Relaxed point defects in B4AsP3 (P3m1)

Each is one defect in a periodic cell, named by the atoms that it adds and removes. Nearby atoms may have rearranged, and its site needn't be the most stable one. Unless it was free, the lattice is the bulk crystal's, which may come from another functional.

One P vacancy (As9B36P26, charge -2, atomic moments summing to 0.5 μB), relaxed in r2SCAN+rVV10:
71
Lattice="9.6904 0 0 4.8452 8.3921 0 0 0 10.7225" pbc="T T T"
B 6.457 1.863 0.004
B 11.302 4.658 -0.001
B 12.918 7.457 0.003
As 3.231 1.863 2.087
As 6.462 1.86 2.093
As 9.693 1.867 2.093
As 4.846 4.663 2.092
As 8.079 4.659 2.088
As 11.303 4.662 2.089
As 6.46 7.464 2.085
As 9.689 7.459 2.085
As 12.918 7.465 2.093
B 1.63 0.928 2.844
B 4.847 0.934 2.839
B 3.232 3.731 2.84
B 6.464 3.73 2.841
B 4.848 6.533 2.838
B 8.073 6.526 2.831
B 11.308 6.528 2.838
B 8.071 0.932 2.852
B 9.693 3.743 2.851
P 4.846 0.937 4.804
P 1.571 0.959 4.819
P 8.124 0.962 4.826
P 3.226 3.729 4.803
P 6.469 3.728 4.804
P 9.691 3.678 4.823
P 4.847 6.536 4.801
P 8.074 6.525 4.794
P 11.311 6.525 4.8
B 9.691 1.866 5.402
B 9.688 7.456 5.449
B 3.215 1.86 5.457
B 6.47 1.858 5.458
B 4.845 4.663 5.453
B 8.086 4.653 5.456
B 11.295 4.653 5.458
B 6.457 7.473 5.455
B 12.921 7.471 5.457
P 3.2 1.864 7.433
P 6.487 1.863 7.432
P 8.089 4.649 7.435
P 11.291 4.64 7.432
P 4.845 4.661 7.435
P 6.455 7.477 7.436
P 9.685 7.455 7.429
P 12.93 7.482 7.433
B 4.84 0.942 8.082
B 3.226 3.728 8.091
B 6.469 3.726 8.09
B 4.845 6.535 8.089
B 8.054 6.516 8.069
B 11.317 6.517 8.078
B 1.785 0.831 8.168
B 7.928 0.845 8.17
B 9.689 3.928 8.161
P 1.619 0.928 10.057
P 4.844 0.934 10.064
P 8.072 0.93 10.069
P 3.226 3.728 10.076
P 6.462 3.727 10.075
P 9.689 3.734 10.053
P 4.842 6.529 10.073
P 8.067 6.523 10.06
P 11.309 6.525 10.063
B 3.226 1.862 10.719
B 9.689 1.862 10.715
B 4.842 4.66 10.719
B 8.07 4.655 10.721
B 6.453 7.457 10.718
B 9.684 7.454 10.709

One As vacancy (As8B36P27, charge -3), loosely relaxed in r2SCAN+rVV10:
71
Lattice="9.6904 0 0 4.8452 8.3921 0 0 0 10.7225" pbc="T T T"
B 3.218 1.849 0.015
B 6.435 1.86 0.032
B 8.054 4.645 0.019
B 4.826 4.65 0.019
B 11.285 4.654 0.013
B 6.436 7.448 0.017
B 9.67 7.447 0.017
B 12.905 7.432 0.03
B 9.706 1.872 0.192
B 9.943 2.014 1.961
As 6.604 1.791 2.127
As 3.185 1.85 2.101
As 8.063 4.606 2.109
As 11.267 4.627 2.099
As 4.826 4.653 2.108
As 9.676 7.449 2.111
As 6.409 7.477 2.106
As 12.919 7.604 2.123
B 4.862 0.937 2.831
B 1.393 1.015 2.761
B 9.654 3.498 2.76
B 3.206 3.717 2.834
B 6.419 3.685 2.827
B 4.787 6.519 2.823
B 8.047 6.51 2.827
B 11.314 6.529 2.829
P 1.536 0.939 4.759
P 4.822 0.921 4.802
P 8.033 0.918 4.779
P 3.202 3.716 4.799
P 6.428 3.697 4.793
P 9.657 3.662 4.758
P 4.797 6.523 4.792
P 8.041 6.508 4.791
P 11.283 6.515 4.801
B 3.179 1.839 5.443
B 8.049 4.629 5.442
B 11.258 4.633 5.446
B 6.418 7.454 5.442
B 6.442 1.835 5.497
B 9.625 1.829 5.494
B 4.817 4.652 5.456
B 9.655 7.44 5.458
B 12.882 7.466 5.492
P 3.197 1.845 7.439
P 4.82 4.649 7.441
P 8.054 4.639 7.438
P 11.271 4.644 7.439
P 9.665 7.445 7.444
P 6.431 7.452 7.438
P 9.665 1.849 7.461
P 6.435 1.851 7.467
P 12.896 7.449 7.464
B 1.59 0.924 8.129
B 4.817 0.92 8.117
B 3.206 3.717 8.103
B 6.436 3.722 8.116
B 9.668 3.712 8.127
B 4.825 6.513 8.113
B 8.051 6.513 8.101
B 11.28 6.512 8.115
B 8.066 0.928 8.156
P 1.588 0.933 10.119
P 4.84 0.928 10.105
P 3.214 3.719 10.094
P 6.44 3.713 10.101
P 9.676 3.704 10.117
P 4.821 6.519 10.098
P 8.053 6.513 10.095
P 11.297 6.521 10.102
P 8.085 0.935 10.15

One As vacancy (As8B36P27, charge -1, atomic moments summing to 1 μB), loosely relaxed in r2SCAN+rVV10:
71
Lattice="9.6904 0 0 4.8452 8.3921 0 0 0 10.7225" pbc="T T T"
B 3.217 1.865 0.006
B 6.467 1.865 0.002
B 8.077 4.656 0.012
B 11.301 4.653 0.01
B 6.456 7.463 0.008
B 9.69 7.459 0.002
B 12.924 7.463 0.002
As 3.151 1.868 2.093
As 6.536 1.878 2.085
As 8.095 4.637 2.101
As 11.282 4.606 2.097
As 4.843 4.654 2.086
As 6.446 7.491 2.099
As 9.691 7.46 2.089
As 12.965 7.507 2.087
B 4.846 0.939 2.828
B 8.193 0.984 2.84
B 3.233 3.727 2.832
B 6.459 3.736 2.831
B 4.852 6.516 2.829
B 8.07 6.527 2.826
B 11.314 6.527 2.826
B 1.548 0.925 2.875
B 9.667 3.73 2.888
P 1.597 0.93 4.786
P 4.845 0.931 4.788
P 8.104 0.946 4.782
P 3.224 3.727 4.793
P 6.458 3.731 4.793
P 9.682 3.724 4.791
P 4.845 6.522 4.789
P 8.072 6.526 4.789
P 11.307 6.528 4.788
B 3.222 1.86 5.45
B 6.464 1.863 5.444
B 12.923 7.461 5.445
B 9.695 1.869 5.49
B 4.837 4.657 5.454
B 8.068 4.658 5.459
B 11.299 4.658 5.456
B 6.452 7.455 5.455
B 9.687 7.456 5.452
P 3.229 1.862 7.434
P 6.461 1.864 7.43
P 9.691 1.868 7.45
P 4.843 4.66 7.436
P 8.075 4.663 7.438
P 11.302 4.663 7.438
P 6.46 7.459 7.434
P 9.689 7.46 7.437
P 12.92 7.461 7.431
B 1.623 0.929 8.099
B 4.848 0.938 8.098
B 8.072 0.931 8.094
B 3.23 3.73 8.096
B 6.463 3.732 8.097
B 9.691 3.741 8.105
B 4.847 6.53 8.094
B 8.076 6.529 8.1
B 11.31 6.53 8.098
P 1.603 0.938 10.092
P 4.845 0.938 10.092
P 8.086 0.938 10.084
P 3.228 3.729 10.081
P 6.465 3.731 10.083
P 9.69 3.718 10.097
P 4.847 6.53 10.081
P 8.075 6.527 10.089
P 11.31 6.525 10.089
B 9.683 1.86 10.595
B 4.843 4.66 10.721

One As vacancy (As8B36P27, charge -2, atomic moments summing to 0.6 μB), relaxed in r2SCAN+rVV10:
71
Lattice="9.6904 0 0 4.8452 8.3921 0 0 0 10.7225" pbc="T T T"
B 6.441 1.847 0.019
B 3.219 1.853 0.013
B 4.827 4.649 0.016
B 8.056 4.643 0.019
B 11.288 4.652 0.012
B 6.435 7.45 0.015
B 9.663 7.44 0.014
B 12.898 7.438 0.012
B 9.712 1.873 0.191
B 9.95 2.018 1.952
As 6.555 1.763 2.102
As 3.185 1.857 2.096
As 8.071 4.599 2.105
As 11.276 4.624 2.096
As 4.834 4.655 2.104
As 9.651 7.433 2.106
As 6.411 7.486 2.102
As 12.88 7.578 2.085
B 4.849 0.91 2.846
B 1.404 1.019 2.775
B 9.662 3.501 2.775
B 3.218 3.722 2.838
B 6.45 3.666 2.839
B 8.031 6.499 2.835
B 11.29 6.533 2.841
B 4.789 6.552 2.834
P 1.543 0.945 4.767
P 4.819 0.918 4.812
P 8.037 0.929 4.787
P 3.207 3.72 4.801
P 6.435 3.698 4.804
P 9.664 3.668 4.767
P 4.8 6.532 4.799
P 8.038 6.508 4.796
P 11.28 6.517 4.807
B 3.182 1.845 5.449
B 8.052 4.631 5.446
B 11.264 4.635 5.449
B 6.421 7.459 5.444
B 6.439 1.834 5.5
B 9.63 1.834 5.498
B 4.821 4.655 5.456
B 9.651 7.438 5.461
B 12.88 7.469 5.488
P 3.198 1.848 7.443
P 8.056 4.638 7.441
P 11.272 4.646 7.442
P 4.823 4.652 7.444
P 9.662 7.444 7.444
P 6.431 7.456 7.439
P 6.435 1.85 7.471
P 9.667 1.852 7.464
P 12.894 7.452 7.463
B 1.591 0.925 8.128
B 4.82 0.919 8.115
B 3.208 3.72 8.099
B 6.438 3.719 8.115
B 9.67 3.713 8.129
B 4.825 6.517 8.111
B 8.048 6.513 8.1
B 11.278 6.515 8.111
B 8.067 0.93 8.151
P 1.591 0.935 10.116
P 4.833 0.92 10.102
P 8.095 0.94 10.141
P 3.215 3.721 10.088
P 6.444 3.712 10.103
P 9.679 3.704 10.116
P 4.825 6.519 10.094
P 8.049 6.511 10.092
P 11.289 6.518 10.094

One B vacancy (As9B35P27, charge -3), loosely relaxed in r2SCAN+rVV10:
71
Lattice="9.6904 0 0 4.8452 8.3921 0 0 0 10.7225" pbc="T T T"
As 9.679 1.87 1.967
As 3.209 1.859 2.084
As 6.464 1.857 2.083
As 4.844 4.669 2.084
As 8.087 4.653 2.083
As 11.287 4.655 2.086
As 6.456 7.487 2.08
As 9.683 7.46 2.092
As 12.91 7.483 2.082
B 4.837 0.941 2.835
B 1.581 0.958 2.85
B 3.228 3.734 2.829
B 6.459 3.731 2.83
B 4.841 6.541 2.827
B 8.063 6.527 2.832
B 11.306 6.527 2.835
B 8.095 0.955 2.852
B 9.689 3.7 2.855
P 1.607 0.94 4.796
P 4.84 0.937 4.797
P 8.075 0.938 4.798
P 3.228 3.734 4.793
P 6.46 3.732 4.794
P 9.689 3.728 4.801
P 4.842 6.534 4.792
P 8.068 6.528 4.796
P 11.305 6.528 4.797
B 3.224 1.868 5.463
B 6.452 1.865 5.464
B 9.684 1.865 5.477
B 4.841 4.665 5.457
B 8.07 4.663 5.467
B 11.303 4.663 5.467
B 6.454 7.461 5.464
B 9.684 7.459 5.464
B 12.914 7.459 5.464
P 3.223 1.861 7.444
P 6.459 1.857 7.445
P 9.687 1.865 7.444
P 4.842 4.665 7.445
P 8.079 4.659 7.449
P 11.294 4.661 7.448
P 6.459 7.469 7.445
P 12.909 7.467 7.445
P 9.683 7.457 7.451
B 1.627 0.931 8.114
B 4.843 0.937 8.108
B 8.059 0.927 8.114
B 3.227 3.732 8.104
B 6.462 3.729 8.104
B 9.691 3.743 8.121
B 4.843 6.539 8.101
B 8.068 6.525 8.11
B 11.305 6.525 8.11
P 4.836 0.945 10.095
P 8.086 0.948 10.085
P 1.581 0.97 10.088
P 3.223 3.731 10.093
P 6.473 3.723 10.093
P 9.699 3.678 10.094
P 8.06 6.519 10.096
P 11.308 6.516 10.096
P 4.842 6.554 10.09
B 3.22 1.84 10.701
B 6.452 1.838 10.7
B 4.847 4.67 10.709
B 8.11 4.655 10.7
B 11.272 4.667 10.702
B 6.47 7.497 10.697
B 9.681 7.456 10.718
B 12.891 7.477 10.7

One B vacancy (As9B35P27, charge -2, atomic moments summing to 0.6 μB), relaxed in r2SCAN+rVV10:
71
Lattice="9.6904 0 0 4.8452 8.3921 0 0 0 10.7225" pbc="T T T"
B 6.477 1.867 0.001
B 9.684 7.459 0.001
As 9.688 1.876 1.981
As 3.211 1.861 2.093
As 6.471 1.862 2.094
As 4.841 4.667 2.086
As 8.088 4.66 2.085
As 11.289 4.658 2.092
As 6.46 7.484 2.083
As 9.686 7.463 2.093
As 12.917 7.482 2.092
B 4.842 0.942 2.838
B 3.227 3.734 2.832
B 6.461 3.737 2.828
B 4.846 6.537 2.826
B 8.067 6.53 2.833
B 11.307 6.531 2.836
B 1.583 0.953 2.854
B 8.099 0.953 2.856
B 9.686 3.706 2.856
P 1.607 0.938 4.801
P 4.841 0.939 4.799
P 8.077 0.938 4.804
P 3.225 3.733 4.795
P 6.459 3.734 4.792
P 9.687 3.732 4.802
P 4.844 6.531 4.79
P 8.07 6.529 4.795
P 11.305 6.529 4.799
B 3.224 1.867 5.464
B 6.455 1.868 5.462
B 9.686 1.868 5.476
B 4.839 4.663 5.455
B 8.067 4.665 5.462
B 11.302 4.664 5.465
B 6.454 7.458 5.459
B 9.684 7.46 5.46
B 12.917 7.459 5.461
P 3.222 1.86 7.445
P 6.455 1.864 7.443
P 9.69 1.87 7.443
P 4.837 4.66 7.44
P 8.073 4.665 7.44
P 11.293 4.663 7.445
P 6.457 7.461 7.437
P 9.684 7.458 7.444
P 12.914 7.459 7.441
B 1.623 0.918 8.107
B 4.842 0.935 8.107
B 8.063 0.927 8.1
B 3.221 3.73 8.103
B 6.458 3.734 8.101
B 9.682 3.751 8.111
B 4.843 6.53 8.1
B 8.07 6.528 8.105
B 11.303 6.528 8.107
P 1.581 0.919 10.072
P 4.839 0.939 10.09
P 8.069 0.925 10.057
P 3.212 3.727 10.09
P 6.468 3.737 10.088
P 9.666 3.711 10.076
P 4.849 6.533 10.086
P 8.065 6.525 10.089
P 11.304 6.523 10.09
B 3.203 1.853 10.721
B 4.837 4.659 10.716
B 8.095 4.676 10.706
B 11.273 4.658 10.716
B 6.475 7.471 10.706
B 12.922 7.472 10.721

One interstitial P atom (As9B36P28, charge +1), loosely relaxed in r2SCAN+rVV10:
73
Lattice="9.6904 0 0 4.8452 8.3921 0 0 0 10.7225" pbc="T T T"
B 11.321 4.669 -0.001
B 9.708 7.466 0.005
B 12.938 7.465 0.004
As 9.671 1.908 2.045
As 6.468 7.406 2.03
As 3.269 1.905 2.079
As 6.482 1.886 2.07
As 4.86 4.66 2.076
As 8.09 4.668 2.078
As 11.322 4.679 2.086
As 9.708 7.476 2.098
As 12.938 7.472 2.096
B 1.58 0.879 2.774
B 8.083 0.953 2.837
B 6.48 3.742 2.833
B 9.712 3.75 2.832
B 3.244 3.75 2.838
B 4.855 6.516 2.828
B 8.097 6.531 2.826
B 11.325 6.541 2.839
B 4.886 0.951 2.856
P 2.752 0.618 4.424
P 0.715 0.61 4.551
P 5.045 0.971 4.83
P 8.018 0.958 4.806
P 3.264 3.739 4.791
P 6.489 3.755 4.793
P 9.704 3.757 4.789
P 4.831 6.461 4.789
P 8.121 6.522 4.784
P 11.335 6.513 4.797
B 6.53 1.921 5.494
B 3.472 1.951 5.507
B 9.557 1.958 5.515
B 4.85 4.643 5.458
B 11.327 4.644 5.461
B 8.092 4.678 5.46
B 6.437 7.354 5.464
B 9.753 7.466 5.471
B 12.923 7.451 5.463
P 3.27 1.873 7.441
P 4.861 4.665 7.433
P 8.092 4.672 7.434
P 11.326 4.662 7.438
P 6.473 7.472 7.43
P 9.72 7.464 7.444
P 12.932 7.462 7.439
P 6.489 1.879 7.455
P 9.694 1.881 7.45
B 4.875 0.939 8.103
B 8.097 0.935 8.103
B 1.637 0.951 8.055
B 3.253 3.74 8.096
B 6.482 3.745 8.097
B 9.708 3.749 8.094
B 4.859 6.536 8.084
B 8.1 6.54 8.081
B 11.329 6.529 8.102
P 1.632 0.936 10.056
P 4.871 0.937 10.083
P 8.092 0.937 10.078
P 3.247 3.739 10.078
P 6.48 3.742 10.074
P 9.709 3.748 10.07
P 4.857 6.529 10.067
P 8.1 6.534 10.066
P 11.326 6.535 10.085
B 3.244 1.865 10.698
B 6.479 1.876 10.712
B 9.703 1.879 10.688
B 4.861 4.664 10.714
B 8.091 4.67 10.713
B 6.475 7.45 10.682

One interstitial P atom (As9B36P28, charge +3), loosely relaxed in r2SCAN+rVV10:
73
Lattice="9.6904 0 0 4.8452 8.3921 0 0 0 10.7225" pbc="T T T"
B 11.305 4.662 0.002
B 9.692 7.458 0.004
As 9.691 2 2.006
As 6.575 7.391 2.009
As 12.819 7.398 2.008
As 3.271 1.885 2.065
As 6.418 1.88 2.069
As 4.84 4.622 2.065
As 8.069 4.658 2.082
As 11.307 4.664 2.089
As 9.695 7.458 2.089
B 1.63 0.939 2.861
B 4.844 0.918 2.865
B 8.051 0.943 2.859
B 3.22 3.734 2.861
B 6.465 3.734 2.86
B 9.693 3.783 2.885
B 4.847 6.51 2.852
B 8.123 6.504 2.88
B 11.272 6.507 2.879
P 9.69 0.01 3.429
P 4.845 0.932 4.821
P 3.23 3.73 4.817
P 6.463 3.733 4.816
P 9.694 3.749 4.828
P 8.093 6.52 4.825
P 11.296 6.522 4.824
P 1.674 0.968 4.879
P 8.02 0.968 4.881
P 4.848 6.464 4.873
B 3.274 1.89 5.494
B 6.412 1.887 5.493
B 9.69 1.893 5.479
B 4.839 4.612 5.49
B 8.069 4.659 5.476
B 11.31 4.661 5.474
B 6.484 7.446 5.479
B 12.898 7.446 5.477
B 9.691 7.462 5.476
P 8.073 4.661 7.448
P 11.307 4.663 7.448
P 9.691 7.459 7.449
P 3.24 1.871 7.462
P 6.451 1.868 7.462
P 9.69 1.871 7.456
P 4.844 4.648 7.459
P 6.465 7.456 7.458
P 12.919 7.457 7.456
B 1.621 0.937 8.089
B 4.849 0.928 8.106
B 8.076 0.937 8.088
B 3.227 3.735 8.107
B 6.466 3.733 8.105
B 9.693 3.74 8.09
B 4.849 6.524 8.089
B 8.084 6.525 8.095
B 11.304 6.527 8.092
P 1.627 0.938 10.068
P 4.848 0.927 10.081
P 8.069 0.94 10.067
P 3.227 3.735 10.081
P 6.465 3.733 10.08
P 9.693 3.747 10.068
P 4.849 6.518 10.068
P 8.093 6.521 10.072
P 11.298 6.523 10.071
B 3.235 1.866 10.711
B 6.454 1.866 10.713
B 9.69 1.867 10.662
B 4.845 4.656 10.71
B 8.074 4.66 10.72
B 6.463 7.456 10.667
B 12.922 7.46 10.664

One interstitial P atom (As9B36P28, charge -1), loosely relaxed in r2SCAN+rVV10:
73
Lattice="9.6904 0 0 4.8452 8.3921 0 0 0 10.7225" pbc="T T T"
B 6.477 1.862 0.008
B 11.324 4.647 0.023
B 4.869 4.668 0.002
B 8.09 4.659 0.03
B 6.481 7.457 0.005
B 9.703 7.457 0.016
B 12.93 7.45 0.044
As 3.402 1.933 1.906
As 6.522 1.862 2.095
As 9.74 1.857 2.05
As 11.338 4.644 2.12
As 4.896 4.704 2.09
As 8.104 4.656 2.118
As 6.511 7.488 2.098
As 9.72 7.457 2.106
As 12.949 7.455 2.141
B 1.812 1.025 2.566
B 4.904 0.941 2.818
B 3.297 3.749 2.832
B 6.485 3.73 2.847
B 8.132 0.933 2.879
B 9.719 3.7 2.859
B 8.101 6.531 2.856
B 11.327 6.515 2.859
B 4.898 6.558 2.881
P 1.969 1.787 4.265
P 4.855 0.934 4.783
P 7.931 0.924 4.841
P 9.707 3.643 4.82
P 6.469 3.727 4.811
P 3.32 3.776 4.812
P 4.815 6.452 4.836
P 8.045 6.534 4.817
P 11.267 6.486 4.817
P 0.69 0.408 4.883
B 3.402 1.946 5.45
B 6.386 1.852 5.458
B 8.085 4.65 5.464
B 11.314 4.617 5.466
B 4.869 4.657 5.476
B 12.858 7.417 5.485
B 9.658 7.454 5.458
B 9.379 1.864 5.649
B 6.395 7.287 5.59
P 6.438 1.848 7.43
P 3.216 1.853 7.4
P 11.299 4.646 7.442
P 4.844 4.651 7.439
P 8.07 4.651 7.445
P 9.681 7.444 7.44
P 9.624 1.865 7.525
P 6.453 7.413 7.501
P 12.904 7.44 7.459
B 1.598 0.923 8.073
B 4.84 0.918 8.074
B 8.04 0.908 8.137
B 3.229 3.726 8.077
B 6.458 3.716 8.103
B 9.683 3.735 8.133
B 4.832 6.511 8.133
B 8.081 6.508 8.132
B 11.3 6.512 8.116
P 4.884 0.925 10.041
P 3.259 3.751 10.045
P 1.644 0.941 10.062
P 8.078 0.918 10.101
P 6.482 3.729 10.087
P 9.703 3.737 10.102
P 4.858 6.533 10.104
P 8.096 6.518 10.103
P 11.318 6.517 10.106
B 3.302 1.89 10.607
B 9.693 1.863 10.703

One interstitial P atom (As9B36P28, charge -3), loosely relaxed in r2SCAN+rVV10:
73
Lattice="9.6904 0 0 4.8452 8.3921 0 0 0 10.7225" pbc="T T T"
B 3.215 1.831 0
B 6.445 1.844 0.017
B 11.293 4.638 0.019
B 12.912 7.435 0.001
As 9.696 1.829 2.038
As 6.466 7.325 1.964
As 3.245 1.816 2.1
As 6.467 1.831 2.101
As 4.826 4.605 2.071
As 8.076 4.608 2.078
As 11.301 4.626 2.121
As 9.692 7.433 2.087
As 12.926 7.428 2.1
B 1.635 0.79 2.618
B 6.45 3.7 2.837
B 4.841 6.464 2.821
B 8.089 6.478 2.81
B 11.307 6.504 2.847
B 4.858 0.904 2.854
B 8.098 0.91 2.852
B 3.227 3.684 2.857
B 9.688 3.681 2.854
P 1.079 0.34 4.315
P 4.84 0.927 4.806
P 8.074 0.921 4.808
P 6.447 3.702 4.802
P 3.282 3.755 4.81
P 9.599 3.787 4.811
P 4.83 6.418 4.775
P 8.074 6.499 4.76
P 11.301 6.515 4.81
B 6.452 1.812 5.446
B 4.838 4.632 5.439
B 8.033 4.695 5.422
B 6.444 7.235 5.365
B 9.665 7.451 5.448
B 3.464 2.01 5.537
B 11.293 4.613 5.453
B 12.93 7.433 5.45
B 9.254 2.137 5.644
P 1.567 1.749 5.654
P 6.43 7.489 7.31
P 6.444 1.85 7.425
P 11.291 4.598 7.425
P 4.834 4.667 7.413
P 8.053 4.68 7.4
P 12.896 7.445 7.428
P 9.676 7.455 7.427
B 1.571 1.071 7.472
P 3.35 1.913 7.458
P 9.478 1.939 7.486
B 4.842 6.544 8.047
B 8.043 6.555 8.045
B 4.87 0.934 8.119
B 7.991 0.92 8.137
B 3.246 3.744 8.119
B 6.451 3.732 8.067
B 9.642 3.763 8.123
B 11.288 6.487 8.081
P 4.838 6.507 10.032
P 8.063 6.512 10.029
P 1.611 0.902 10.065
P 4.841 0.916 10.083
P 8.049 0.911 10.091
P 3.219 3.71 10.086
P 6.452 3.71 10.059
P 9.678 3.724 10.082
P 11.295 6.502 10.074
B 6.449 7.411 10.646
B 9.678 1.842 10.686
B 4.831 4.639 10.704
B 8.064 4.645 10.707
B 9.677 7.437 10.711

One interstitial P atom (As9B36P28, charge +2, atomic moments summing to 0.6 μB), relaxed in r2SCAN+rVV10:
73
Lattice="9.6904 0 0 4.8452 8.3921 0 0 0 10.7225" pbc="T T T"
B 8.075 4.662 0.001
B 11.306 4.666 0.004
B 9.694 7.457 0.006
As 9.69 1.998 2.001
As 6.572 7.385 2.003
As 12.843 7.406 2.014
As 3.263 1.881 2.075
As 6.415 1.881 2.075
As 4.838 4.614 2.071
As 8.074 4.661 2.087
As 11.313 4.672 2.089
As 9.703 7.457 2.091
B 1.604 0.921 2.831
B 4.841 0.921 2.863
B 8.075 0.949 2.855
B 3.221 3.728 2.859
B 6.465 3.733 2.856
B 9.699 3.782 2.868
B 4.865 6.531 2.853
B 8.127 6.508 2.864
B 11.286 6.514 2.866
P 9.686 0.019 3.494
P 4.841 0.932 4.821
P 3.229 3.726 4.817
P 6.459 3.729 4.815
P 9.692 3.745 4.819
P 8.09 6.521 4.816
P 11.299 6.524 4.818
P 1.661 0.962 4.874
P 8.012 0.973 4.876
P 4.847 6.452 4.868
B 3.267 1.883 5.489
B 6.407 1.88 5.499
B 9.681 1.895 5.486
B 4.835 4.612 5.495
B 8.068 4.658 5.47
B 11.307 4.66 5.47
B 6.481 7.438 5.482
B 12.896 7.445 5.482
B 9.69 7.459 5.471
P 8.073 4.662 7.443
P 11.307 4.664 7.444
P 9.692 7.458 7.444
P 3.237 1.87 7.458
P 6.445 1.868 7.462
P 9.688 1.877 7.459
P 4.842 4.645 7.459
P 6.467 7.454 7.455
P 12.916 7.457 7.456
B 1.619 0.936 8.09
B 4.845 0.927 8.109
B 8.073 0.938 8.091
B 3.227 3.733 8.109
B 6.464 3.732 8.107
B 9.693 3.747 8.094
B 4.848 6.523 8.088
B 8.087 6.524 8.093
B 11.304 6.527 8.096
P 1.625 0.937 10.068
P 4.847 0.928 10.084
P 8.071 0.942 10.068
P 3.228 3.733 10.084
P 6.466 3.734 10.081
P 9.694 3.752 10.065
P 4.853 6.518 10.067
P 8.093 6.522 10.069
P 11.303 6.526 10.074
B 3.234 1.864 10.718
B 6.453 1.868 10.718
B 9.691 1.878 10.661
B 4.845 4.653 10.715
B 6.472 7.45 10.665
B 12.926 7.46 10.671

One interstitial P atom (As9B36P28, charge -2, atomic moments summing to 0.4 μB), loosely relaxed in r2SCAN+rVV10:
73
Lattice="9.6904 0 0 4.8452 8.3921 0 0 0 10.7225" pbc="T T T"
B 3.209 1.833 0.003
B 6.443 1.846 0.014
B 11.29 4.643 0.011
As 9.684 1.837 2.042
As 6.461 7.333 1.967
As 3.231 1.818 2.104
As 6.457 1.833 2.096
As 4.824 4.609 2.067
As 8.069 4.616 2.069
As 11.297 4.636 2.106
As 9.687 7.434 2.082
As 12.92 7.433 2.095
B 1.614 0.803 2.638
B 4.848 0.905 2.846
B 8.085 0.914 2.845
B 3.22 3.69 2.847
B 6.448 3.702 2.831
B 9.683 3.695 2.838
B 4.836 6.467 2.818
B 8.084 6.483 2.806
B 11.302 6.509 2.841
P 1.053 0.305 4.333
P 4.847 0.926 4.798
P 8.068 0.929 4.799
P 6.444 3.704 4.794
P 3.268 3.766 4.798
P 9.615 3.797 4.793
P 4.819 6.41 4.773
P 8.08 6.492 4.756
P 11.3 6.53 4.803
B 6.445 1.818 5.447
B 4.827 4.631 5.443
B 8.04 4.687 5.426
B 6.441 7.204 5.374
B 9.663 7.454 5.449
B 3.467 2.024 5.535
B 11.294 4.644 5.45
B 12.925 7.441 5.451
B 9.355 2.113 5.593
P 1.633 1.668 5.69
P 6.432 7.457 7.321
P 6.441 1.851 7.43
P 11.292 4.615 7.427
P 4.832 4.671 7.419
P 8.057 4.678 7.408
P 12.895 7.45 7.429
P 9.674 7.457 7.428
B 1.591 1.031 7.519
P 3.363 1.925 7.474
P 9.504 1.92 7.481
B 4.878 0.932 8.127
B 7.996 0.923 8.131
B 6.449 3.731 8.073
B 3.246 3.751 8.126
B 9.651 3.755 8.114
B 4.837 6.54 8.056
B 8.048 6.545 8.05
B 11.288 6.497 8.083
P 4.832 6.509 10.038
P 8.061 6.513 10.033
P 1.604 0.906 10.06
P 4.839 0.917 10.091
P 8.049 0.914 10.089
P 3.217 3.712 10.092
P 6.448 3.712 10.062
P 9.676 3.722 10.079
P 11.294 6.507 10.073
B 6.444 7.417 10.647
B 9.674 1.845 10.691
B 4.829 4.642 10.704
B 8.059 4.648 10.704
B 9.675 7.438 10.712
B 12.909 7.437 10.721

One interstitial As atom (As10B36P27, charge +1), loosely relaxed in r2SCAN+rVV10:
73
Lattice="9.6904 0 0 4.8452 8.3921 0 0 0 10.7225" pbc="T T T"
B 11.322 4.669 0.004
B 9.708 7.469 0.007
B 12.938 7.468 0.008
As 9.65 1.917 2.03
As 6.463 7.4 2.019
As 3.255 1.905 2.055
As 6.476 1.89 2.066
As 4.856 4.659 2.079
As 8.091 4.668 2.075
As 11.32 4.681 2.091
As 9.708 7.476 2.101
As 12.931 7.474 2.101
B 1.553 0.891 2.715
B 8.07 0.956 2.841
B 3.242 3.745 2.838
B 6.479 3.744 2.833
B 9.71 3.75 2.833
B 4.85 6.517 2.827
B 8.096 6.528 2.827
B 11.321 6.541 2.845
B 4.88 0.957 2.855
As 2.765 0.567 4.43
P 0.623 0.573 4.487
P 5.071 0.987 4.841
P 8.003 0.964 4.814
P 3.271 3.745 4.794
P 9.713 3.74 4.789
P 6.49 3.763 4.795
P 4.827 6.471 4.787
P 8.129 6.487 4.788
P 11.337 6.507 4.803
B 6.536 1.939 5.507
B 9.563 1.941 5.508
B 3.51 1.988 5.548
B 11.332 4.64 5.464
B 4.854 4.657 5.46
B 8.103 4.658 5.464
B 6.436 7.34 5.48
B 9.759 7.462 5.473
B 12.915 7.452 5.469
P 9.703 1.876 7.444
P 4.864 4.669 7.434
P 8.099 4.669 7.434
P 11.327 4.665 7.44
P 6.474 7.473 7.438
P 9.724 7.463 7.445
P 12.932 7.463 7.444
P 3.283 1.885 7.458
P 6.495 1.885 7.461
B 4.884 0.939 8.106
B 8.101 0.938 8.102
B 1.647 0.954 8.056
B 3.256 3.749 8.104
B 6.485 3.75 8.099
B 9.713 3.745 8.093
B 4.859 6.536 8.088
B 8.105 6.539 8.08
B 11.33 6.531 8.108
P 1.634 0.936 10.056
P 4.875 0.938 10.08
P 8.091 0.937 10.075
P 3.249 3.746 10.079
P 6.479 3.746 10.074
P 9.711 3.748 10.068
P 4.855 6.53 10.068
P 8.102 6.534 10.064
P 11.327 6.536 10.091
B 3.249 1.872 10.687
B 6.479 1.88 10.71
B 9.7 1.88 10.679
B 4.861 4.666 10.717
B 8.092 4.67 10.711
B 6.475 7.446 10.677
